Relaxed structures from a DFT study of interstitial O near the interface of amorphous HfO2 on amorphous InGaZnO4

They can include metastable forms and reference structures, such as a clean host or a free molecule. Learned potentials proposed many of the starting structures, and made any amorphous part.

A periodic cell (Ga40Hf80In40O321Zn40, charge +2), relaxed in HSE06:
521
Lattice="11 11 0 -11 11 0 0 0 26.3517" pbc="T T T"
O -4.969 8.414 0.12
O 6.025 8.41 0.118
O 7.844 12.045 0.064
O -3.146 12.058 0.067
In -9.294 9.317 0.236
In 1.706 9.326 0.241
O 4.349 5.731 0.434
O 4.358 16.715 0.43
O -5.828 11.09 0.475
O 5.168 11.084 0.466
Ga 0.867 4.341 0.74
O -7.586 8.275 0.663
O 3.411 8.284 0.673
Ga 0.857 15.336 0.72
In -1.516 2.178 0.873
O -0.614 5.614 0.899
In -1.486 13.151 0.879
O -0.624 16.605 0.874
Zn -5.787 13.026 1.006
Zn 5.222 13.019 1
O 0.197 7.978 1.13
O 0.191 18.97 1.124
O -3.347 9.78 1.527
O 7.645 9.771 1.528
Zn -4.026 7.495 1.586
Zn 6.97 7.507 1.595
O -3.82 5.427 1.699
O -3.822 16.43 1.687
In -6.169 9.556 1.8
In 4.829 9.563 1.808
O -10.262 10.294 1.85
In -1.302 9.543 1.865
O 0.738 10.303 1.863
In -9.13 12.04 1.898
In 1.884 12.042 1.902
In -1.304 20.549 1.857
O 0.806 2.869 2.022
O 1.841 5.381 2
O 0.79 13.855 2.001
O 1.835 16.376 1.974
Zn -3.749 11.59 2.062
Zn 7.261 11.586 2.061
Ga -2.006 5.514 2.24
In 3.628 6.604 2.203
O -7.36 13.138 2.207
O 3.647 13.152 2.199
Ga -2.005 16.515 2.216
In 3.624 17.603 2.182
O -2.22 7.451 2.312
O -2.219 18.449 2.305
O -4.402 13.417 2.37
O 6.615 13.42 2.352
Ga 0.647 6.777 2.472
Ga 0.645 17.771 2.465
O -1.753 3.675 2.639
O 9.248 11.893 2.642
O -1.755 14.676 2.618
O -1.76 11.903 2.663
O -5.656 7.741 2.768
O 5.341 7.749 2.78
O -7.798 10.428 2.807
O 3.208 10.448 2.823
Zn 2.934 3.766 2.908
Zn 2.929 14.78 2.881
Zn -4.822 15.217 2.881
Zn 6.182 15.203 2.897
O 1.981 7.83 3.134
O 1.984 18.816 3.127
O -5.146 10.83 3.403
O 5.853 10.845 3.389
O 4.497 4.879 3.469
O 4.497 15.891 3.455
O -0.532 5.937 3.649
Ga -9.363 9.608 3.562
Ga 1.646 9.62 3.569
O -0.54 16.929 3.63
Zn -6.777 11.907 3.691
Zn 4.244 11.941 3.7
In 0.114 3.863 3.801
Zn 8.156 13.443 3.812
Zn -2.836 13.454 3.79
In 0.102 14.855 3.785
O -0.717 9.3 3.928
O -0.701 20.296 3.918
O -9.765 11.591 4.086
O 1.238 11.596 4.103
O -3.31 5.972 4.517
In -1.884 7.602 4.516
O -3.333 16.99 4.531
In -1.887 18.603 4.503
O 2.005 3.997 4.617
In -0.791 11.376 4.576
In 10.202 11.377 4.567
O 1.989 15.011 4.581
In -5.194 7.131 4.698
In 5.799 7.173 4.729
Ga -4.149 10.349 4.835
Ga 6.854 10.372 4.825
O 3.695 6.826 4.957
O -3.73 8.616 5.007
O 7.284 8.64 4.975
O -4.177 14.264 5.016
O 6.799 14.254 5.02
O 3.704 17.826 4.972
O -0.752 2.618 5.188
O -2.802 11.624 5.236
O 8.193 11.655 5.218
O -0.776 13.626 5.186
O -8.934 9.414 5.43
O 2.063 9.419 5.441
O -7.229 12.653 5.406
O 3.762 12.711 5.394
In 3.649 15.811 5.52
In 3.648 4.83 5.552
Ga -3.703 4.79 5.873
Ga -3.725 15.81 5.88
Zn -5.51 13.144 5.964
Ga -7.989 8.006 6.137
Ga 3.023 8.014 6.132
In -8.987 11.615 6.069
In 2.048 11.615 6.076
Zn 5.462 13.148 6.061
O -5.332 5.581 6.276
O -4.984 11.082 6.332
O 6.005 11.087 6.311
O -5.348 16.599 6.303
O -1.066 18.495 6.444
O -1.078 7.517 6.473
O -0.033 10.741 6.49
O -0.029 21.747 6.475
O 4.769 8.475 6.715
Zn 0.422 8.788 6.723
Zn 0.397 19.795 6.702
O -6.253 8.484 6.755
Ga -0.332 3.024 6.931
Ga -0.334 14.029 6.925
Ga -3.207 11.965 7.056
Ga 7.764 11.96 7.063
O -2.596 4.837 7.348
O 0.132 4.736 7.381
O 1.847 7.394 7.383
Ga -6.154 10.175 7.411
O 0.089 15.742 7.403
O -2.653 15.882 7.384
O 1.827 18.42 7.397
Ga -1.181 6.052 7.53
Ga 4.918 10.145 7.456
O 3.317 15.462 7.535
Ga -1.216 17.071 7.545
O 1.028 1.898 7.623
O 3.342 4.444 7.587
O 1.026 12.905 7.604
O -4.471 13.268 7.643
Zn -5.402 6.95 7.666
Zn 5.588 6.97 7.704
O -7.883 10.734 7.695
O 3.186 10.735 7.681
O 6.512 13.231 7.702
O -1.772 2.142 7.754
O -1.78 13.154 7.772
Zn 1.771 16.576 8.04
Zn 1.792 5.571 8.068
O -2.526 10.619 8.125
O 8.479 10.58 8.054
In -0.538 11.377 8.424
In 10.401 11.374 8.414
O -3.725 7.154 8.594
O 7.208 7.301 8.684
O 0.688 9.527 8.807
O 0.609 20.544 8.82
In -3.153 3.441 8.913
In -3.172 14.454 8.909
O 5.787 10.411 9.023
O -5.324 10.555 9.004
In -3.133 8.99 9.121
Zn 2.102 13.257 9.136
Zn 2.081 2.22 9.161
O 4.548 6.441 9.24
Ga -8.626 9.985 9.238
Ga 2.455 10.014 9.236
Zn -5.484 12.511 9.201
Ga 4.261 15.511 9.201
O 4.556 17.408 9.184
Ga 4.237 4.532 9.271
O -0.65 6.62 9.271
In 7.583 9.208 9.262
O -0.767 17.622 9.302
Zn 5.558 12.377 9.437
O 3.993 13.676 9.543
O -7.009 13.629 9.603
O -7.342 8.876 9.943
Ga 0.067 8.245 9.992
O 3.7 8.912 9.995
O -4.864 15.478 9.952
O 6.154 15.464 9.963
O 2.416 16.37 10.045
Ga -0.104 19.277 9.975
O 2.482 5.347 10.1
O -8.711 11.424 10.337
O 2.222 11.475 10.268
O -3.94 12.922 10.31
O 7.221 12.959 10.303
O -0.862 0.879 10.393
O -0.878 11.91 10.374
Ga 3.187 18.087 10.438
O -1.881 3.924 10.536
In -4.626 6.556 10.517
In 6.364 6.607 10.521
Ga 3.233 7.13 10.514
O -1.542 8.951 10.527
Ga -5.846 9.751 10.633
O -2.038 14.93 10.637
O -1.681 20.007 10.584
Ga -1.299 5.65 10.722
O -4.349 8.731 10.819
Ga -1.375 16.658 10.774
O 1.414 13.741 10.929
O 1.452 2.704 10.961
O 1.402 18.867 10.97
O 1.502 7.836 11.056
O 6.537 8.801 11.098
Ga 4.948 9.847 11.124
In -2.655 11.663 11.303
O 5.093 11.67 11.296
In 8.372 11.683 11.39
O -2.746 6.416 11.526
O -5.811 11.507 11.502
Zn -10.307 11.621 11.521
Zn 0.699 11.633 11.506
Ga 1.769 4.385 11.618
In -7.563 12.819 11.608
In 3.448 12.858 11.572
Ga 1.75 15.403 11.588
O -2.813 17.423 11.594
O -6.464 6.766 11.749
Zn 6.755 14.329 11.705
Zn -4.101 14.408 11.677
O 0.061 5.189 11.869
O 4.608 6.721 11.852
O 0.022 16.185 11.866
O 3.583 3.888 12.118
O 3.533 14.963 12.134
In -1.112 3.249 12.448
In -2.213 8.441 12.471
O 0.439 9.954 12.528
In -1.049 14.238 12.495
In -2.416 19.466 12.516
O -6.248 9.548 12.609
O 0.497 21.014 12.642
O 4.246 9.399 12.782
O -2.924 13.155 12.839
Ga 1.051 19.308 12.814
Ga 4.501 5.225 12.88
Ga 1.188 8.33 12.947
O -7.495 9.433 12.896
O -2.887 10.463 12.91
O 8.009 13.201 12.894
Ga 4.47 16.335 12.859
O 8.245 10.529 13.054
O -4.761 15.517 13.131
O 6.176 15.574 13.086
O -0.105 1.606 13.178
O -0.031 12.604 13.176
O -0.481 7.496 13.312
O -0.593 18.503 13.279
O 2.814 12.05 13.376
O 1.3 3.978 13.545
O 2.092 6.716 13.482
Zn 5.535 8.232 13.485
O -8.154 12.061 13.452
O 2.018 17.868 13.521
Zn -3.237 5.796 13.608
O 1.257 15.003 13.566
O -3.612 7.653 13.687
Zn -3.2 16.82 13.692
O 7.256 7.639 13.815
O -1.56 4.639 13.942
Zn -0.368 10.765 14.004
Zn 10.441 10.757 14.002
O -1.582 15.635 13.973
Hf 0.272 5.734 14.109
Zn -4.854 8.918 14.128
Hf 0.264 16.762 14.128
Zn 3.36 10.324 14.211
Hf 1.497 2.21 14.436
Hf 1.596 13.213 14.44
Zn -7.97 10.478 14.636
Hf -3.366 11.937 14.565
O 4.295 5.491 14.703
Hf 7.603 12.014 14.688
O 4.25 16.608 14.682
O 1.888 8.878 14.789
O 1.822 19.948 15.021
O -5.156 13.18 15.072
O 5.805 13.32 15.09
Hf 3.009 7.118 15.313
O 4.723 8.188 15.296
O -6.31 8.339 15.334
O -4.445 10.428 15.34
O -1.74 11.003 15.3
Hf -5.263 15.199 15.316
O 9.206 11.009 15.431
Hf 5.632 15.296 15.374
Hf 2.995 18.226 15.361
O -3.676 5.232 15.555
O -10.114 11.359 15.646
O 0.893 11.361 15.582
O -2.406 13.399 15.713
O -3.677 16.256 15.694
O -2.405 2.42 15.771
O 1.647 5.638 15.848
O 6.334 10.881 15.764
O -8.094 13.728 15.85
O 3.039 13.706 15.829
O 1.65 16.686 15.828
O 0.223 2.886 15.875
O -0.784 6.063 15.862
O 0.295 13.847 15.901
O -0.792 17.042 15.873
O 3.75 10.671 16.096
Hf -1.879 4.382 16.162
O -6.938 10.815 16.23
Hf -1.839 15.329 16.195
Hf 4.644 12.357 16.527
Hf -0.814 12.261 16.616
Hf -6.443 12.643 16.636
Hf -0.807 1.294 16.689
Hf 5.709 9.167 16.76
Hf 1.209 9.675 16.765
Hf -5.321 9.258 16.896
Hf 1.07 20.632 16.878
O -3.662 8.11 17.015
O 7.399 8.139 17.001
O 2.32 7.842 17.152
O -0.287 8.256 17.159
O -5.75 14.945 17.183
O 2.264 18.811 17.246
O -0.358 19.196 17.23
O 5.398 15.359 17.32
Hf 1.737 3.422 17.448
Hf 0.548 6.418 17.445
Hf 1.804 14.382 17.45
Hf 0.545 17.374 17.461
O -0.194 4.347 17.638
O -0.167 15.324 17.634
O -0.55 10.613 17.804
O -2.763 4.743 17.919
O 4.999 7.445 17.88
O -6.066 7.498 17.874
O 10.401 10.598 17.875
O -2.731 15.693 17.947
Hf -2.064 8.779 18.149
O -5.156 12.433 18.101
O 5.865 12.521 18.084
Hf -4.251 17.231 18.119
Hf -4.358 6.226 18.156
Hf -2.069 19.812 18.213
O -8.731 10.265 18.286
O 2.255 10.261 18.301
O -1.669 12.997 18.304
O 3.48 13.342 18.27
O -7.593 13.376 18.345
O 0.971 1.883 18.405
O -1.709 2.013 18.352
O 1.035 12.919 18.488
O 2.032 5.196 18.557
O 5.082 9.935 18.594
O -3.106 10.44 18.584
O 2.043 16.163 18.57
O 7.905 10.473 18.662
O -5.925 9.902 18.752
Hf 3.501 8.508 19.025
Hf -7.55 8.515 19.073
O -2.95 7.237 19.233
Hf -5.793 14.253 19.213
Hf 5.206 14.286 19.168
O -2.952 18.223 19.247
Hf -1.268 3.843 19.3
O -0.481 6.147 19.316
Hf -1.22 14.799 19.316
O -0.471 17.105 19.343
O -5.235 16.283 19.545
Hf -1.395 11.421 19.642
Hf 2.536 11.851 19.649
O -5.27 5.395 19.693
O 1.608 7.8 19.7
Hf 9.563 11.472 19.7
Hf -8.505 11.851 19.665
Hf 6.251 11.272 19.809
O 1.58 18.804 19.763
Hf -4.743 11.255 19.855
O -1.077 9.005 19.964
O -1.095 19.96 20.027
O -4.191 13.533 20.227
O 6.8 13.58 20.203
Hf 1.309 5.801 20.381
O -6.493 12.305 20.399
O 4.518 12.296 20.382
Hf 1.322 16.779 20.4
O -2.461 4.826 20.523
O -2.429 15.786 20.53
O -8.114 9.976 20.638
O 2.946 9.951 20.606
O -10.552 11.227 20.589
O 0.479 11.202 20.579
O 0.374 4.033 20.661
O -6.81 7.639 20.715
O 4.208 7.605 20.672
O 0.391 15.015 20.7
O -1.384 2.27 20.803
O -1.338 13.207 20.761
O -6.856 14.868 20.817
O 4.141 14.853 20.799
Hf -1.801 6.707 20.917
Hf -1.784 17.678 20.943
Hf 0.735 9.154 21.047
O -2.924 11.17 20.962
O 8.04 11.231 21.013
Hf 0.711 20.167 21.1
O -8.788 13.038 21.34
O 2.236 13.009 21.343
O -5.049 9.944 21.538
O 5.951 9.914 21.475
Hf 4.591 5.748 21.621
Hf 4.624 16.741 21.612
O 0.102 7.037 21.75
Hf -3.48 3.571 21.789
Hf -3.501 14.583 21.789
O 0.1 18.004 21.786
Hf 0.329 2.268 21.88
O -3.12 7.833 21.897
Hf 0.349 13.221 21.865
O -3.103 18.829 21.901
O 2.479 5.938 21.991
O 2.497 16.931 21.999
O -4.551 16.254 22.238
O -4.537 5.227 22.286
Hf -6.879 9.237 22.282
Hf 4.128 9.238 22.259
Hf 4.089 13.346 22.313
Hf -6.93 13.351 22.328
Hf -3.131 9.783 22.435
Hf 7.855 9.783 22.427
O 2.032 8.699 22.594
O -0.942 9.562 22.575
O 2.026 19.692 22.624
O -0.941 20.573 22.587
O 3.994 11.233 22.84
O -2.102 5.592 22.861
O -7.029 11.245 22.854
O 6.122 13.445 22.893
O -4.897 13.463 22.908
O -2.125 16.58 22.863
O -5.948 7.399 23.117
O 5.034 7.396 23.103
O 4.091 4.312 23.221
O 4.107 15.296 23.213
O -2.338 2.898 23.323
O -2.342 13.884 23.292
O 0.584 11.812 23.45
O 0.563 0.839 23.451
O 0.362 3.415 23.527
Hf 1.488 6.98 23.461
O 0.354 14.381 23.519
Hf 1.496 17.961 23.466
Hf -3.782 6.717 23.574
Hf -3.8 17.726 23.568
O -2.513 11.092 24.044
O 8.48 11.091 24.042
O -3.761 8.745 24.147
O 7.206 8.756 24.13
O -7.78 13.131 24.301
O 3.223 13.118 24.289
Hf -1.35 4.429 24.387
Hf -0.621 10.415 24.384
Hf 10.369 10.431 24.398
Hf -1.342 15.407 24.364
O -7.068 9.28 24.511
O 3.919 9.276 24.507
O 0.055 6.034 24.594
O -4.908 11.308 24.573
O 6.089 11.306 24.565
Hf -3.749 13.008 24.603
Hf 7.249 13.005 24.606
O 0.05 17.02 24.591
O 2.913 6.361 24.707
O 2.926 17.347 24.711
O -5.131 5.84 24.895
O 0.594 8.631 24.902
Hf 4.094 11.246 24.865
Hf -6.906 11.253 24.874
O -5.151 16.838 24.882
O 0.585 19.63 24.904
Hf 1.168 2.08 25.001
Hf 1.173 13.066 24.994
Hf 3.968 4.368 25.185
Hf 3.969 15.359 25.174
O -2.519 6.322 25.265
Hf -6.443 7.427 25.315
Hf 4.543 7.435 25.322
O -2.54 17.354 25.256
O -2.789 14.605 25.634
O -2.782 3.588 25.675
O -5.469 14.072 25.739
O 5.535 14.066 25.729
Hf -3.74 10.028 25.793
Hf 7.248 10.025 25.792
O -0.236 0.823 25.925
Hf -0.865 7.276 25.88
O -1.71 9.241 25.908
O -0.228 11.806 25.92
O -0.281 14.334 25.939
Hf -0.871 18.274 25.87
O -1.719 20.245 25.904
O -0.274 3.349 25.951
O 2.232 3.701 26.01
O 2.228 14.695 25.994
O -8.651 11.384 26.116
O 2.355 11.385 26.12
Zn -4.166 15.848 26.236
Zn -4.175 4.829 26.255
